Relaxed structures from a DFT study of Al(CH3CH(CH2)CH3)3 adsorbed on Al/Co-terminated CoAl(110) precovered with 3.8 CO per nm²

They can include metastable forms and reference structures, such as a clean host or a free molecule. Learned potentials proposed many of the starting structures, and made any amorphous part.

A slab (Al57C18Co56H27O6), relaxed in rev-vdW-DF2 with the first 56 atoms held:
164
Lattice="13.9062 0 0 -4.6354 11.472 0 0 0 27.5" pbc="T T F"
Al 0 0 6
Al 6.953 0 6
Co 4.635 0.819 6
Co 11.589 0.819 6
Al 2.318 1.639 6
Al 9.271 1.639 6
Co 0 2.458 6
Co 6.953 2.458 6
Al 4.635 3.278 6
Al 11.589 3.278 6
Co 2.318 4.097 6
Co 9.271 4.097 6
Al 0 4.917 6
Al 6.953 4.917 6
Co -2.318 5.736 6
Co 4.635 5.736 6
Al 2.318 6.555 6
Al 9.271 6.555 6
Co 0 7.375 6
Co 6.953 7.375 6
Al -2.318 8.194 6
Al 4.635 8.194 6
Co 2.318 9.014 6
Co 9.271 9.014 6
Al 0 9.833 6
Al 6.953 9.833 6
Co -2.318 10.653 6
Co 4.635 10.653 6
Al 3.477 0 8.007
Al 10.43 0 8.007
Co 1.159 0.819 8.007
Co 8.112 0.819 8.007
Al 5.794 1.639 8.007
Al 12.747 1.639 8.007
Co 3.477 2.458 8.007
Co 10.43 2.458 8.007
Al 1.159 3.278 8.007
Al 8.112 3.278 8.007
Co -1.159 4.097 8.007
Co 5.794 4.097 8.007
Al 3.477 4.917 8.007
Al 10.43 4.917 8.007
Co 1.159 5.736 8.007
Co 8.112 5.736 8.007
Al -1.159 6.555 8.007
Al 5.794 6.555 8.007
Co 3.477 7.375 8.007
Co 10.43 7.375 8.007
Al 1.159 8.194 8.007
Al 8.112 8.194 8.007
Co -1.159 9.014 8.007
Co 5.794 9.014 8.007
Al -3.477 9.833 8.007
Al 3.477 9.833 8.007
Co 1.159 10.653 8.007
Co 8.112 10.653 8.007
Al 6.967 0.007 10.012
Co 4.663 0.793 10.006
Co 11.583 0.83 10.014
Al 2.336 1.641 10.005
Al 9.291 1.661 10.04
Co 0.012 2.44 10.019
Co 6.966 2.444 9.99
Al 4.644 3.28 9.997
Al 11.582 3.271 10.034
Co 2.305 4.119 10.002
Co 9.275 4.097 9.999
Al -0.012 4.907 10.005
Al 6.94 4.909 9.995
Co 11.565 5.744 10.026
Co 4.62 5.761 10.007
Al 9.249 6.55 9.994
Al 2.319 6.554 10.015
Co -0.008 7.375 10.026
Co 6.937 7.383 9.983
Al -2.325 8.191 10.012
Al 4.645 8.203 10.013
Co 2.323 9.018 10.021
Co 9.273 8.998 10.01
Al 0.006 9.83 10.01
Al 6.949 9.838 10.014
Co -2.31 10.646 10.027
Co 4.643 10.657 9.99
Al 9.265 11.462 10.02
Co 3.515 2.467 11.911
Co 5.794 4.087 11.937
Co 8.081 5.715 11.903
Al 3.51 0.023 12.035
Al 10.425 0.024 12.04
Co 8.149 0.846 11.971
Al 1.201 3.264 12.029
Co -1.143 4.083 11.966
Al -1.174 6.549 12.028
Al 1.163 8.19 12.029
Al 8.07 8.179 12.009
Co 5.791 9.015 11.988
Al -3.491 9.833 12.026
Al 3.496 9.868 12.037
Co 8.101 10.639 11.992
Co 1.202 0.809 12.083
Al 12.772 1.618 12.053
Al 5.806 1.658 12.09
Al 8.098 3.275 12.056
Al 3.511 4.885 12.082
Al 10.385 4.892 12.056
Co 1.137 5.728 12.065
Al 5.801 6.514 12.09
Co 10.375 7.335 12.078
Co 3.478 7.396 12.059
Co -1.17 9.006 12.07
Co 1.186 10.65 12.08
Co 10.513 2.51 12.166
C 1.444 0.807 13.796
H -1.079 4.271 13.808
C 1.111 5.562 13.79
C 3.51 7.294 13.788
C 9.93 7.334 13.754
C -1.25 8.969 13.808
C 1.361 10.638 13.806
H 5.677 9.352 13.873
H 7.79 10.879 13.904
C 10.727 3.606 13.985
H 10.156 4.573 14.068
Al 9.075 1.233 14.188
H 6.523 3.322 14.193
H 12.716 1.811 14.604
C 12.107 3.904 14.613
H 10.141 3.07 14.768
O 1.617 0.79 14.949
O 1.119 5.439 14.947
O 3.497 7.185 14.947
O 9.64 7.364 14.886
H 8.267 4.863 15.045
O -1.307 8.937 14.969
C 5.791 9.209 14.996
O 1.465 10.593 14.966
C 7.86 10.615 15.007
H 8.446 9.69 15.099
H -2.13 6.009 15.153
H 6.369 8.286 15.156
C 12.762 2.696 15.257
C 6.795 3.255 15.281
H 4.776 9.072 15.385
C 7.79 2.111 15.498
H -0.09 2.895 15.498
H 6.645 5.42 15.495
H 8.423 11.428 15.48
C 10.17 0.192 15.57
C -1.904 5.046 15.631
C 6.461 10.435 15.58
H 5.003 2.068 15.685
C 7.382 4.616 15.653
H 7.235 1.192 15.771
H 4.755 3.828 15.816
C 5.47 3.012 16.011
H 10.664 1.014 16.119
H 12.244 2.441 16.196
H -0.976 5.161 16.204
H 4.669 11.397 16.211
H 11.183 4.827 16.338
H 8.42 2.334 16.382
H 6.635 10.182 16.65
H 7.685 4.634 16.714
H 5.631 2.947 17.1

A slab (Al57C18Co56H27O6), relaxed in rev-vdW-DF2 with the first 56 atoms held:
164
Lattice="13.9062 0 0 -4.6354 11.472 0 0 0 27.5" pbc="T T F"
Al 0 0 6
Al 6.953 0 6
Co 4.635 0.819 6
Co 11.589 0.819 6
Al 2.318 1.639 6
Al 9.271 1.639 6
Co 0 2.458 6
Co 6.953 2.458 6
Al 4.635 3.278 6
Al 11.589 3.278 6
Co 2.318 4.097 6
Co 9.271 4.097 6
Al 0 4.917 6
Al 6.953 4.917 6
Co -2.318 5.736 6
Co 4.635 5.736 6
Al 2.318 6.555 6
Al 9.271 6.555 6
Co 0 7.375 6
Co 6.953 7.375 6
Al -2.318 8.194 6
Al 4.635 8.194 6
Co 2.318 9.014 6
Co 9.271 9.014 6
Al 0 9.833 6
Al 6.953 9.833 6
Co -2.318 10.653 6
Co 4.635 10.653 6
Al 3.477 0 8.007
Al 10.43 0 8.007
Co 1.159 0.819 8.007
Co 8.112 0.819 8.007
Al 5.794 1.639 8.007
Al 12.747 1.639 8.007
Co 3.477 2.458 8.007
Co 10.43 2.458 8.007
Al 1.159 3.278 8.007
Al 8.112 3.278 8.007
Co -1.159 4.097 8.007
Co 5.794 4.097 8.007
Al 3.477 4.917 8.007
Al 10.43 4.917 8.007
Co 1.159 5.736 8.007
Co 8.112 5.736 8.007
Al -1.159 6.555 8.007
Al 5.794 6.555 8.007
Co 3.477 7.375 8.007
Co 10.43 7.375 8.007
Al 1.159 8.194 8.007
Al 8.112 8.194 8.007
Co -1.159 9.014 8.007
Co 5.794 9.014 8.007
Al -3.477 9.833 8.007
Al 3.477 9.833 8.007
Co 1.159 10.653 8.007
Co 8.112 10.653 8.007
Al 0.007 0.005 10.013
Co 4.62 0.839 10.011
Co 11.591 0.821 10.037
Al 2.314 1.635 10.018
Al 9.266 1.633 10.012
Co 0.002 2.462 10.003
Co 6.949 2.458 9.984
Al 4.639 3.276 10.007
Al 11.599 3.284 10.018
Co 2.316 4.099 10.034
Co 9.273 4.097 10.03
Al -0.005 4.914 10.016
Al 6.951 4.908 10.007
Co -2.311 5.734 9.99
Co 4.636 5.731 9.982
Al 2.324 6.564 10
Al 9.277 6.56 10.011
Co 0.017 7.357 10.009
Co 6.948 7.367 10.028
Al -2.314 8.199 10.002
Al 4.625 8.188 10.001
Co 2.322 9.009 9.988
Co 9.259 9.036 10.009
Al -0.003 9.836 10
Al 6.95 9.83 10.024
Co 4.644 10.629 10.012
Co -2.324 10.66 9.989
Al 2.313 11.47 10
Co 1.159 0.814 11.942
Co 8.098 0.807 11.924
Co 5.792 4.084 11.93
Co 3.472 7.38 11.924
Co 10.44 7.389 11.923
Co -1.158 9.02 11.922
Co 1.151 10.659 11.923
Al 8.093 3.253 12.049
Co -1.153 4.11 11.964
Al 8.128 8.184 12.042
Al 5.812 1.603 12.095
Al 12.755 1.643 12.082
Co 3.487 2.475 12.071
Co 10.433 2.464 12.082
Al 1.158 3.272 12.104
Al 3.493 4.926 12.06
Al 10.445 4.939 12.053
Co 8.106 5.724 12.081
Co 1.179 5.761 12.058
Al 5.782 6.52 12.051
Al -1.169 6.595 12.093
Al 1.138 8.247 12.091
Co 5.745 8.967 12.071
Al -3.444 9.817 12.103
Al 3.428 9.861 12.1
Co 8.113 10.656 12.079
Al -1.146 11.448 12.104
Al 5.769 11.466 12.06
C 1.211 5.951 13.741
C 3.69 2.449 13.79
C 10.31 2.515 13.808
C 8.106 5.707 13.814
C 5.507 8.807 13.787
C 8.12 10.509 13.809
H 0.967 3.321 14.467
H -0.734 3.882 14.589
H -1.501 6.15 14.735
H 1.375 0.903 14.771
H 12.92 1.532 14.912
O 3.842 2.418 14.942
O 1.212 6.08 14.922
O 5.371 8.724 14.937
O 10.213 2.559 14.966
O 8.108 5.698 14.976
O 8.085 10.36 14.961
H 10.806 6.862 15.05
C 0.096 3.397 15.161
H 3.706 5.878 15.331
C -2.092 6.718 15.476
C -0.298 1.998 15.649
H -1.626 7.714 15.578
C 0.929 1.093 15.767
H 4.766 4.605 15.99
H 0.671 0.121 16.211
C 4.331 5.594 16.196
H 5.153 6.324 16.257
H 1.706 1.562 16.39
Al 0.688 4.806 16.5
H 11.361 4.971 16.629
C -2.136 5.983 16.817
H 11.988 2.736 16.93
C 12.849 2.055 16.98
H 2.321 7.348 17
H 2.836 3.545 17.163
H 12.48 1.058 17.264
H 9.786 6.756 17.342
C -0.729 5.845 17.422
C 2.398 4.511 17.473
C 3.513 5.581 17.492
H -0.329 6.86 17.623
H -0.389 2.403 17.789
C 10.802 6.701 17.765
C 2.973 6.979 17.809
H 3.792 7.705 17.927
H -2.758 7.73 17.958
H 4.221 5.317 18.302
H -0.817 5.381 18.425
H 2.06 4.351 18.518
H 10.743 6.183 18.734
H 2.383 6.978 18.739
